Relaxed structures: I4/mmm Ba4As2O(001) on P41212 SiO2(001)

1 cell of Ba4As2O(001) on 1 of SiO2(001), with [100] along [100]; the film is strained by −3.5% and −3.5% in the plane and +2.3% along its normal. The learned potential PET-MAD placed the film on the substrate, for up to three pairs of terminations. DFT then relaxed up to 6 Å on each side of the interface, with the rest of the substrate held and the rest of the film rigid, and the same atoms of each slab alone.

The interface (6 As, 12 Ba, 25 O and 11 Si atoms), relaxed in r2SCAN+rVV10:
54
Lattice="4.9536 0 0 0 4.9536 0 0 0 57.6" pbc="T T F"
O 3.043 1.301 7.133
Si 1.907 0.943 8.059
O 1.261 4.457 8.358
O 1.221 1.936 9.13
Si 1.504 3.454 9.605
O 3.039 3.633 10.078
O 0.56 3.786 10.866
Si 3.986 3.989 11.333
O 3.769 0.571 11.776
O 3.651 3.046 12.598
Si 3.441 1.513 13.047
O 1.908 1.302 13.497
O 4.385 1.174 14.311
Si 0.964 0.964 14.761
O 1.174 4.385 15.211
O 1.302 1.908 16.025
Si 1.513 3.441 16.475
O 3.046 3.651 16.925
O 0.569 3.779 17.739
Si 3.989 3.989 18.189
O 3.779 0.569 18.639
O 3.651 3.046 19.453
Si 3.441 1.513 19.903
O 1.905 1.283 20.341
O 4.386 1.191 21.169
Si 0.961 0.928 21.601
O 1.13 4.329 22.013
O 1.36 1.845 22.878
Si 1.445 3.411 23.302
O 2.857 3.816 23.946
O 0.408 3.659 24.524
O 3.827 1.529 24.928
Si 3.871 3.106 25.076
Ba 1.374 0.892 25.862
As 3.581 3.702 27.266
Ba 1.154 3.598 29.636
Ba 3.647 1.144 29.651
O 1.175 1.113 30.083
As 3.643 3.6 32.003
Ba 1.167 1.123 32.692
Ba 3.644 3.601 35.31
As 1.166 1.123 35.999
Ba 3.644 1.124 38.411
Ba 1.167 3.599 38.414
O 3.645 3.6 38.412
As 1.166 1.123 40.824
Ba 3.644 3.6 41.513
Ba 1.167 1.124 44.131
As 3.643 3.6 44.82
Ba 3.645 1.125 47.39
Ba 1.168 3.602 47.386
O 1.17 1.129 47.906
As 3.643 3.6 49.688
Ba 1.165 1.135 50.465

The strained slab of I4/mmm Ba4As2O(001) alone (6 As, 12 Ba and 3 O atoms), relaxed in r2SCAN+rVV10:
21
Lattice="4.9536 0 0 0 4.9536 0 0 0 38.4" pbc="T T F"
Ba 1.158 1.143 7.188
As 3.634 3.619 7.917
O 1.159 1.142 9.726
Ba 3.634 1.143 10.224
Ba 1.156 3.619 10.222
As 3.635 3.618 12.791
Ba 1.158 1.142 13.48
Ba 3.635 3.619 16.098
As 1.158 1.142 16.787
Ba 3.635 1.142 19.198
Ba 1.159 3.617 19.201
O 3.636 3.619 19.199
As 1.158 1.141 21.612
Ba 3.635 3.619 22.301
Ba 1.158 1.142 24.919
As 3.635 3.619 25.608
Ba 3.636 1.143 28.178
Ba 1.159 3.62 28.174
O 1.161 1.147 28.694
As 3.635 3.619 30.476
Ba 1.157 1.153 31.253

The interface (6 As, 12 Ba, 25 O and 11 Si atoms), relaxed in r2SCAN+rVV10:
54
Lattice="4.9536 0 0 0 4.9536 0 0 0 56" pbc="T T F"
O 4.165 1.311 6.526
Si 0.475 0.944 7.271
O 1.103 4.433 7.438
O 1.343 1.916 8.206
Si 1.529 3.457 8.656
O 3.064 3.668 9.094
O 0.587 3.775 9.935
Si 4 3.99 10.369
O 3.791 0.576 10.807
O 3.651 3.046 11.627
Si 3.441 1.513 12.077
O 1.908 1.302 12.526
O 4.385 1.174 13.34
Si 0.964 0.964 13.79
O 1.174 4.385 14.24
O 1.302 1.908 15.054
Si 1.513 3.441 15.504
O 3.046 3.651 15.954
O 0.569 3.779 16.768
Si 3.989 3.989 17.218
O 3.779 0.569 17.668
O 3.651 3.046 18.482
Si 3.441 1.513 18.932
O 1.902 1.325 19.378
O 4.382 1.144 20.189
Si 0.963 0.946 20.636
O 1.228 4.363 21.055
O 1.286 1.875 21.919
Si 1.545 3.425 22.326
O 3.046 3.5 22.878
O 0.595 3.756 23.602
O 3.882 0.826 23.956
Si 3.979 4.201 24.062
Ba 1.423 1.357 24.949
As 3.664 3.579 26.255
Ba 3.733 1.177 28.649
Ba 1.241 3.672 28.633
O 1.262 1.202 29.072
As 3.73 3.671 31
Ba 1.254 1.194 31.689
Ba 3.73 3.672 34.307
As 1.253 1.194 34.996
Ba 3.731 1.195 37.408
Ba 1.254 3.67 37.411
O 3.731 3.671 37.409
As 1.253 1.194 39.821
Ba 3.73 3.671 40.511
Ba 1.254 1.195 43.128
As 3.73 3.671 43.817
Ba 3.731 1.196 46.388
Ba 1.254 3.673 46.383
O 1.256 1.2 46.903
As 3.73 3.671 48.685
Ba 1.252 1.206 49.463
